Relaxed structures: Si0.71875Ge0.28125/Si0.65625Ge0.34375 on Si0.75Ge0.25(001)

Each layer is strained to the substrate's lattice, and an alloy is one quasirandom cell.

A superlattice of the two layers (Ge30Si66), relaxed in r2SCAN:
96
Lattice="7.7584 0 0 0 7.7584 0 0 0 32.9936" pbc="T T T"
Ge 3.877 0.007 0.709
Si 0.009 3.891 0.711
Si 3.868 3.87 0.682
Si 0.002 7.744 0.739
Si 5.814 3.851 2.031
Si 5.837 0.028 2.08
Si 1.943 3.88 2.052
Si 1.921 7.756 2.101
Si 1.937 1.957 3.42
Si 5.821 1.951 3.43
Si 1.94 5.8 3.422
Ge 5.818 5.808 3.422
Si 0.007 1.97 4.774
Si 3.872 1.967 4.77
Si 0.028 5.788 4.79
Si 3.851 5.791 4.784
Ge 0.041 0.003 6.149
Si 3.891 3.881 6.143
Si 7.748 3.877 6.149
Ge 3.84 7.757 6.143
Ge 1.94 3.881 7.54
Si 5.819 3.885 7.49
Ge 5.816 7.753 7.543
Si 1.944 7.757 7.593
Si 1.961 1.931 8.925
Ge 5.797 1.982 8.922
Si 1.937 5.828 8.947
Ge 5.822 5.777 8.947
Ge 0.031 1.949 10.324
Si 3.85 1.973 10.302
Si 0.026 5.81 10.328
Si 3.854 5.786 10.308
Ge 3.872 0.003 11.662
Si 0.015 3.901 11.705
Si 3.863 3.878 11.685
Si 0.008 7.737 11.683
Si 5.841 0.018 13.02
Si 5.817 3.862 13.024
Si 1.94 3.883 13.059
Si 1.918 7.755 13.056
Si 1.934 1.938 14.397
Si 5.825 1.931 14.384
Si 1.937 5.821 14.405
Ge 5.821 5.829 14.404
Si 3.881 1.916 15.73
Si 7.757 1.919 15.746
Si 0.028 5.841 15.778
Si 3.851 5.845 15.761
Si 0.032 0.01 17.126
Si 3.849 0.007 17.105
Ge 3.898 3.876 17.115
Ge 7.739 3.872 17.136
Si 1.952 0.028 18.5
Si 5.811 3.883 18.529
Ge 5.808 7.756 18.472
Ge 1.948 3.854 18.557
Si 1.972 1.903 19.913
Ge 5.785 1.953 19.911
Ge 5.81 5.807 19.932
Ge 1.948 5.86 19.931
Ge 0.029 1.908 21.29
Si 3.85 1.933 21.317
Si 0 5.848 21.308
Si 3.878 5.824 21.342
Si 3.875 0.005 22.677
Ge 0.01 3.903 22.688
Si 3.867 3.872 22.677
Si 0.002 7.735 22.688
Si 5.818 0.019 24.01
Si 5.794 3.859 24.042
Si 1.939 7.751 24.035
Si 1.964 3.886 24.068
Si 1.92 1.932 25.381
Si 5.839 1.924 25.38
Si 1.947 5.827 25.409
Ge 5.811 5.834 25.409
Si 0.001 1.913 26.743
Ge 3.878 1.908 26.757
Si 0.028 5.844 26.771
Si 3.85 5.849 26.783
Si 0.033 0.006 28.131
Ge 7.741 3.873 28.126
Ge 3.897 3.904 28.157
Si 3.847 7.736 28.162
Si 1.936 0.019 29.531
Si 5.828 3.888 29.542
Ge 5.823 7.748 29.5
Ge 1.932 3.859 29.572
Si 1.958 1.907 30.928
Ge 5.799 1.957 30.924
Ge 5.831 5.8 30.96
Ge 1.928 5.853 30.964
Ge 0.029 1.929 32.332
Si 3.851 1.953 32.305
Si 3.88 5.803 32.335
Si 7.757 5.826 32.374
